Relaxed structures from a DFT study of Rh(CH3)(PF3)2 adsorbed on Rh(211)

They can include metastable forms and reference structures, such as a clean host or a free molecule. Learned potentials proposed many of the starting structures, and made any amorphous part.

A slab (CF6H3P2Rh121), relaxed in rev-vdW-DF2 with the first 60 atoms held:
133
Lattice="13.4753 0 0 -2.6951 13.2031 0 0 0 25" pbc="T T F"
Rh 6.738 0 6
Rh -0.27 1.32 6
Rh 6.199 2.641 6
Rh -0.808 3.961 6
Rh 5.66 5.281 6
Rh -1.347 6.601 6
Rh 5.121 7.922 6
Rh -1.887 9.242 6
Rh 4.582 10.562 6
Rh -2.426 11.883 6
Rh 2.156 0.44 6.778
Rh 8.624 1.76 6.778
Rh 1.617 3.081 6.778
Rh 8.085 4.401 6.778
Rh 1.078 5.721 6.778
Rh 7.546 7.042 6.778
Rh 0.539 8.362 6.778
Rh 7.007 9.682 6.778
Rh 0 11.002 6.778
Rh 6.468 12.323 6.778
Rh 11.05 0.88 7.556
Rh 4.043 2.2 7.556
Rh 10.511 3.521 7.556
Rh 3.504 4.841 7.556
Rh 9.972 6.161 7.556
Rh 2.965 7.482 7.556
Rh 9.433 8.802 7.556
Rh 2.426 10.122 7.556
Rh 8.894 11.443 7.556
Rh 1.887 12.763 7.556
Rh 0 0 8.334
Rh 6.468 1.32 8.334
Rh -0.539 2.641 8.334
Rh 5.929 3.961 8.334
Rh -1.078 5.281 8.334
Rh 5.39 6.601 8.334
Rh -1.617 7.922 8.334
Rh 4.851 9.242 8.334
Rh -2.156 10.562 8.334
Rh 4.312 11.883 8.334
Rh 8.894 0.44 9.112
Rh 1.887 1.76 9.112
Rh 8.355 3.081 9.112
Rh 1.347 4.401 9.112
Rh 7.816 5.721 9.112
Rh 0.808 7.042 9.112
Rh 7.277 8.362 9.112
Rh 0.27 9.682 9.112
Rh 6.738 11.002 9.112
Rh -0.269 12.323 9.112
Rh 4.312 0.88 9.89
Rh 10.78 2.2 9.89
Rh 3.773 3.521 9.89
Rh 10.241 4.841 9.89
Rh 3.234 6.161 9.89
Rh 9.702 7.482 9.89
Rh 2.695 8.802 9.89
Rh 9.163 10.122 9.89
Rh 2.156 11.443 9.89
Rh 8.624 12.763 9.89
Rh 5.637 5.266 10.632
Rh 11.581 9.237 10.65
Rh 13.187 1.316 10.651
Rh 6.178 2.634 10.65
Rh 12.648 3.96 10.654
Rh 12.109 6.599 10.656
Rh 5.09 7.923 10.656
Rh 4.556 10.563 10.65
Rh 11.031 11.878 10.652
Rh 4.02 13.2 10.652
Rh 2.124 0.432 11.392
Rh 8.59 1.753 11.393
Rh 1.584 3.081 11.397
Rh 8.05 4.397 11.398
Rh 1.054 5.722 11.406
Rh 7.512 7.04 11.4
Rh 0.521 8.349 11.403
Rh 6.981 9.676 11.393
Rh -0.026 10.986 11.399
Rh 6.436 12.314 11.393
Rh 11.047 0.883 12.176
Rh 4.036 2.206 12.177
Rh 10.508 3.524 12.177
Rh 3.5 4.852 12.194
Rh 9.969 6.163 12.179
Rh 2.961 7.474 12.238
Rh 9.424 8.798 12.182
Rh 2.43 10.112 12.191
Rh 8.89 11.441 12.177
Rh 1.886 12.751 12.182
Rh 6.467 1.324 13.035
Rh 12.927 2.637 13.029
Rh 5.932 3.963 13.024
Rh -1.071 5.285 13.043
Rh 5.409 6.592 12.972
Rh -1.617 7.927 13.042
Rh 4.852 9.268 13.009
Rh 11.304 10.565 13.029
Rh 4.316 11.886 13.028
Rh 10.777 13.202 13.036
Rh 8.881 0.444 13.692
Rh 1.86 1.756 13.687
Rh 8.342 3.078 13.694
Rh 1.337 4.392 13.699
Rh 7.81 5.716 13.704
Rh 0.794 7.03 13.709
Rh 7.253 8.363 13.749
Rh 0.249 9.686 13.684
Rh 6.731 11.014 13.7
Rh -0.293 12.32 13.686
Rh 4.245 0.864 14.403
Rh 10.723 2.192 14.414
Rh 3.71 3.462 14.414
Rh 10.193 4.827 14.414
Rh 9.646 7.467 14.416
Rh 9.107 10.114 14.415
Rh 2.09 11.471 14.419
Rh 8.572 12.76 14.413
Rh 3.245 6.144 14.493
Rh 2.625 8.819 14.592
Rh 5.134 7.866 15.256
H 3.775 5.323 16.103
C 4.432 6.246 16.43
H 5.398 5.746 16.614
P 1.81 9.09 16.561
F 5.526 10.763 16.723
P 5.728 9.198 16.841
F 0.268 9.377 16.78
F 7.23 9.216 17.346
H 3.958 6.588 17.357
F 2.367 10.241 17.496
F 1.923 7.912 17.613
F 5.051 9.013 18.263

A slab (CF6H3P2Rh121), relaxed in rev-vdW-DF2 with the first 60 atoms held:
133
Lattice="13.4753 0 0 -2.6951 13.2031 0 0 0 25" pbc="T T F"
Rh 6.738 0 6
Rh -0.27 1.32 6
Rh 6.199 2.641 6
Rh -0.808 3.961 6
Rh 5.66 5.281 6
Rh -1.347 6.601 6
Rh 5.121 7.922 6
Rh -1.887 9.242 6
Rh 4.582 10.562 6
Rh -2.426 11.883 6
Rh 2.156 0.44 6.778
Rh 8.624 1.76 6.778
Rh 1.617 3.081 6.778
Rh 8.085 4.401 6.778
Rh 1.078 5.721 6.778
Rh 7.546 7.042 6.778
Rh 0.539 8.362 6.778
Rh 7.007 9.682 6.778
Rh 0 11.002 6.778
Rh 6.468 12.323 6.778
Rh 11.05 0.88 7.556
Rh 4.043 2.2 7.556
Rh 10.511 3.521 7.556
Rh 3.504 4.841 7.556
Rh 9.972 6.161 7.556
Rh 2.965 7.482 7.556
Rh 9.433 8.802 7.556
Rh 2.426 10.122 7.556
Rh 8.894 11.443 7.556
Rh 1.887 12.763 7.556
Rh 0 0 8.334
Rh 6.468 1.32 8.334
Rh -0.539 2.641 8.334
Rh 5.929 3.961 8.334
Rh -1.078 5.281 8.334
Rh 5.39 6.601 8.334
Rh -1.617 7.922 8.334
Rh 4.851 9.242 8.334
Rh -2.156 10.562 8.334
Rh 4.312 11.883 8.334
Rh 8.894 0.44 9.112
Rh 1.887 1.76 9.112
Rh 8.355 3.081 9.112
Rh 1.347 4.401 9.112
Rh 7.816 5.721 9.112
Rh 0.808 7.042 9.112
Rh 7.277 8.362 9.112
Rh 0.27 9.682 9.112
Rh 6.738 11.002 9.112
Rh -0.269 12.323 9.112
Rh 4.312 0.88 9.89
Rh 10.78 2.2 9.89
Rh 3.773 3.521 9.89
Rh 10.241 4.841 9.89
Rh 3.234 6.161 9.89
Rh 9.702 7.482 9.89
Rh 2.695 8.802 9.89
Rh 9.163 10.122 9.89
Rh 2.156 11.443 9.89
Rh 8.624 12.763 9.89
Rh 6.178 2.625 10.639
Rh 12.118 6.599 10.648
Rh 5.095 7.929 10.639
Rh 13.186 1.318 10.654
Rh 12.647 3.959 10.653
Rh 5.641 5.278 10.663
Rh 11.569 9.237 10.652
Rh 4.559 10.559 10.651
Rh 11.031 11.879 10.651
Rh 4.021 13.198 10.651
Rh 2.126 0.44 11.391
Rh 8.591 1.755 11.393
Rh 1.583 3.083 11.407
Rh 8.051 4.397 11.399
Rh 1.049 5.705 11.408
Rh 7.513 7.033 11.399
Rh 0.513 8.351 11.391
Rh 6.975 9.674 11.393
Rh -0.031 10.996 11.393
Rh 6.434 12.315 11.391
Rh 11.046 0.88 12.176
Rh 4.04 2.219 12.195
Rh 10.508 3.522 12.177
Rh 3.502 4.841 12.176
Rh 9.967 6.16 12.178
Rh 2.969 7.465 12.195
Rh 9.43 8.801 12.177
Rh 2.425 10.118 12.179
Rh 8.891 11.443 12.176
Rh 1.884 12.767 12.179
Rh 6.47 1.327 13.019
Rh -0.54 2.641 13.034
Rh 5.938 3.951 13.035
Rh 12.392 5.288 13.035
Rh 5.392 6.619 13.034
Rh 11.845 7.928 13.029
Rh 4.854 9.242 13.02
Rh -2.154 10.565 13.035
Rh 4.312 11.885 13.037
Rh 10.772 13.196 13.029
Rh 8.882 0.435 13.691
Rh 1.869 1.733 13.683
Rh 8.356 3.07 13.698
Rh 1.315 4.395 13.741
Rh 7.82 5.723 13.732
Rh 0.779 7.062 13.683
Rh 7.274 8.374 13.7
Rh 0.257 9.678 13.69
Rh 6.725 11.005 13.691
Rh -0.283 12.324 13.69
Rh 4.253 0.858 14.415
Rh 10.73 2.184 14.414
Rh 10.194 4.827 14.416
Rh 9.651 7.475 14.416
Rh 2.631 8.799 14.415
Rh 9.111 10.118 14.414
Rh 2.095 11.431 14.408
Rh 8.566 12.752 14.413
Rh 3.708 3.491 14.491
Rh 3.16 6.162 14.491
Rh 5.683 5.288 15.278
C 2.265 4.589 15.843
H 1.174 4.364 15.937
F 6.61 2.279 16.398
H 2.804 3.787 16.415
H 2.442 5.537 16.416
F 5.336 8.417 16.4
P 6.233 3.776 16.744
P 5.577 6.893 16.745
F 7.475 4.076 17.675
F 6.829 7.105 17.688
F 5.191 3.455 17.897
F 4.483 6.775 17.889

A slab (CF6H3P2Rh121), relaxed in rev-vdW-DF2 with the first 60 atoms held:
133
Lattice="13.4753 0 0 -2.6951 13.2031 0 0 0 25" pbc="T T F"
Rh 6.738 0 6
Rh -0.27 1.32 6
Rh 6.199 2.641 6
Rh -0.808 3.961 6
Rh 5.66 5.281 6
Rh -1.347 6.601 6
Rh 5.121 7.922 6
Rh -1.887 9.242 6
Rh 4.582 10.562 6
Rh -2.426 11.883 6
Rh 2.156 0.44 6.778
Rh 8.624 1.76 6.778
Rh 1.617 3.081 6.778
Rh 8.085 4.401 6.778
Rh 1.078 5.721 6.778
Rh 7.546 7.042 6.778
Rh 0.539 8.362 6.778
Rh 7.007 9.682 6.778
Rh 0 11.002 6.778
Rh 6.468 12.323 6.778
Rh 11.05 0.88 7.556
Rh 4.043 2.2 7.556
Rh 10.511 3.521 7.556
Rh 3.504 4.841 7.556
Rh 9.972 6.161 7.556
Rh 2.965 7.482 7.556
Rh 9.433 8.802 7.556
Rh 2.426 10.122 7.556
Rh 8.894 11.443 7.556
Rh 1.887 12.763 7.556
Rh 0 0 8.334
Rh 6.468 1.32 8.334
Rh -0.539 2.641 8.334
Rh 5.929 3.961 8.334
Rh -1.078 5.281 8.334
Rh 5.39 6.601 8.334
Rh -1.617 7.922 8.334
Rh 4.851 9.242 8.334
Rh -2.156 10.562 8.334
Rh 4.312 11.883 8.334
Rh 8.894 0.44 9.112
Rh 1.887 1.76 9.112
Rh 8.355 3.081 9.112
Rh 1.347 4.401 9.112
Rh 7.816 5.721 9.112
Rh 0.808 7.042 9.112
Rh 7.277 8.362 9.112
Rh 0.27 9.682 9.112
Rh 6.738 11.002 9.112
Rh -0.269 12.323 9.112
Rh 4.312 0.88 9.89
Rh 10.78 2.2 9.89
Rh 3.773 3.521 9.89
Rh 10.241 4.841 9.89
Rh 3.234 6.161 9.89
Rh 9.702 7.482 9.89
Rh 2.695 8.802 9.89
Rh 9.163 10.122 9.89
Rh 2.156 11.443 9.89
Rh 8.624 12.763 9.89
Rh 13.197 1.318 10.648
Rh 6.173 2.643 10.636
Rh 4.56 10.546 10.642
Rh 12.648 3.956 10.653
Rh 5.636 5.279 10.652
Rh 12.108 6.598 10.651
Rh 5.099 7.917 10.651
Rh 11.57 9.241 10.655
Rh 11.03 11.88 10.655
Rh 4.019 13.194 10.662
Rh 2.131 0.427 11.402
Rh 8.587 1.75 11.396
Rh 1.589 3.068 11.396
Rh 8.052 4.392 11.394
Rh 1.047 5.715 11.394
Rh 7.512 7.035 11.392
Rh 0.507 8.362 11.398
Rh 6.972 9.678 11.394
Rh -0.025 10.998 11.4
Rh 6.438 12.321 11.397
Rh 11.036 0.877 12.181
Rh 4.039 2.185 12.189
Rh 10.508 3.518 12.177
Rh 3.501 4.841 12.178
Rh 9.968 6.162 12.176
Rh 2.959 7.493 12.187
Rh 9.429 8.804 12.175
Rh 2.423 10.133 12.195
Rh 8.891 11.444 12.178
Rh 1.883 12.747 12.2
Rh -0.003 0.009 13.038
Rh 6.47 1.351 13.009
Rh 12.922 2.643 13.032
Rh 5.928 3.97 13.021
Rh 12.395 5.282 13.035
Rh 5.389 6.609 13.038
Rh 11.849 7.917 13.03
Rh 4.85 9.257 13.028
Rh -2.153 10.569 13.04
Rh 4.32 11.879 13.031
Rh 8.87 0.439 13.748
Rh 1.87 1.762 13.698
Rh 8.348 3.092 13.698
Rh 1.333 4.391 13.691
Rh 7.801 5.725 13.693
Rh 0.788 7.034 13.692
Rh 7.264 8.359 13.693
Rh 0.242 9.66 13.689
Rh 6.738 10.992 13.699
Rh -0.287 12.338 13.703
Rh 4.296 0.892 14.447
Rh 10.724 2.193 14.417
Rh 3.71 3.516 14.416
Rh 10.186 4.837 14.415
Rh 3.172 6.143 14.409
Rh 9.645 7.471 14.412
Rh 2.636 8.76 14.419
Rh 9.115 10.107 14.414
Rh 8.569 12.751 14.415
Rh 2.076 11.413 14.562
Rh 6.738 0.02 15.28
H 5.092 10.945 16.101
F 6.331 2.987 16.62
P 1.494 11.086 16.601
C 5.061 11.926 16.599
P 6.817 1.497 16.835
H 6.078 12.313 16.759
F 0.14 10.33 16.914
F 8.233 1.835 17.457
F 2.423 10.249 17.571
H 4.536 11.844 17.561
F 1.253 12.319 17.56
F 6.058 1.224 18.194

A slab (CF6H3P2Rh121), relaxed in rev-vdW-DF2 with the first 60 atoms held:
133
Lattice="13.4753 0 0 -2.6951 13.2031 0 0 0 25" pbc="T T F"
Rh 6.738 0 6
Rh -0.27 1.32 6
Rh 6.199 2.641 6
Rh -0.808 3.961 6
Rh 5.66 5.281 6
Rh -1.347 6.601 6
Rh 5.121 7.922 6
Rh -1.887 9.242 6
Rh 4.582 10.562 6
Rh -2.426 11.883 6
Rh 2.156 0.44 6.778
Rh 8.624 1.76 6.778
Rh 1.617 3.081 6.778
Rh 8.085 4.401 6.778
Rh 1.078 5.721 6.778
Rh 7.546 7.042 6.778
Rh 0.539 8.362 6.778
Rh 7.007 9.682 6.778
Rh 0 11.002 6.778
Rh 6.468 12.323 6.778
Rh 11.05 0.88 7.556
Rh 4.043 2.2 7.556
Rh 10.511 3.521 7.556
Rh 3.504 4.841 7.556
Rh 9.972 6.161 7.556
Rh 2.965 7.482 7.556
Rh 9.433 8.802 7.556
Rh 2.426 10.122 7.556
Rh 8.894 11.443 7.556
Rh 1.887 12.763 7.556
Rh 0 0 8.334
Rh 6.468 1.32 8.334
Rh -0.539 2.641 8.334
Rh 5.929 3.961 8.334
Rh -1.078 5.281 8.334
Rh 5.39 6.601 8.334
Rh -1.617 7.922 8.334
Rh 4.851 9.242 8.334
Rh -2.156 10.562 8.334
Rh 4.312 11.883 8.334
Rh 8.894 0.44 9.112
Rh 1.887 1.76 9.112
Rh 8.355 3.081 9.112
Rh 1.347 4.401 9.112
Rh 7.816 5.721 9.112
Rh 0.808 7.042 9.112
Rh 7.277 8.362 9.112
Rh 0.27 9.682 9.112
Rh 6.738 11.002 9.112
Rh -0.269 12.323 9.112
Rh 4.312 0.88 9.89
Rh 10.78 2.2 9.89
Rh 3.773 3.521 9.89
Rh 10.241 4.841 9.89
Rh 3.234 6.161 9.89
Rh 9.702 7.482 9.89
Rh 2.695 8.802 9.89
Rh 9.163 10.122 9.89
Rh 2.156 11.443 9.89
Rh 8.624 12.763 9.89
Rh 12.647 3.952 10.643
Rh 5.108 7.919 10.648
Rh 11.569 9.245 10.643
Rh 4.562 10.558 10.65
Rh 11.029 11.879 10.649
Rh 4.022 13.199 10.65
Rh 13.185 1.317 10.651
Rh 6.179 2.639 10.652
Rh 5.64 5.279 10.651
Rh 12.105 6.596 10.662
Rh 2.12 0.432 11.39
Rh 8.592 1.76 11.393
Rh 1.583 3.08 11.395
Rh 8.055 4.402 11.397
Rh 1.038 5.729 11.428
Rh 7.52 7.037 11.396
Rh 0.504 8.343 11.426
Rh 6.982 9.673 11.395
Rh -0.028 10.99 11.395
Rh 6.435 12.316 11.392
Rh 11.045 0.88 12.176
Rh 4.04 2.199 12.171
Rh 10.509 3.529 12.179
Rh 3.498 4.849 12.177
Rh 9.961 6.183 12.202
Rh 2.948 7.476 12.189
Rh 9.438 8.799 12.188
Rh 2.429 10.107 12.187
Rh 8.893 11.438 12.179
Rh 1.882 12.762 12.171
Rh 6.458 1.314 13.029
Rh -0.536 2.636 13.028
Rh 5.931 3.961 13.033
Rh -1.07 5.251 13.011
Rh 5.402 6.609 13.034
Rh -1.604 7.938 13.026
Rh 4.852 9.247 13.024
Rh -2.151 10.566 13.025
Rh 4.31 11.886 13.033
Rh 10.775 13.202 13.034
Rh 8.872 0.442 13.685
Rh 1.874 1.749 13.69
Rh 8.338 3.076 13.689
Rh 1.349 4.373 13.701
Rh 7.8 5.716 13.698
Rh 7.256 8.363 13.695
Rh 0.262 9.712 13.702
Rh 6.713 11.003 13.687
Rh -0.287 12.33 13.691
Rh 0.793 7.041 13.95
Rh 4.257 0.87 14.411
Rh 10.722 2.17 14.413
Rh 3.73 3.484 14.41
Rh 10.179 4.771 14.44
Rh 3.254 6.098 14.399
Rh 2.683 8.858 14.405
Rh 9.08 10.15 14.415
Rh 2.101 11.462 14.412
Rh 8.553 12.758 14.41
Rh 9.656 7.484 14.483
Rh 11.984 6.531 15.335
H 9.902 8.726 15.881
P 0.738 7.018 16.2
C 10.807 8.068 16.308
H 11.565 8.857 16.387
F 2.319 7.576 16.507
P 11.521 5.126 16.931
F 12.123 3.666 16.994
F 1.037 5.725 17.08
H 10.437 7.76 17.294
F 0.228 8.038 17.317
F 10.028 4.802 17.373
F 11.99 5.588 18.375
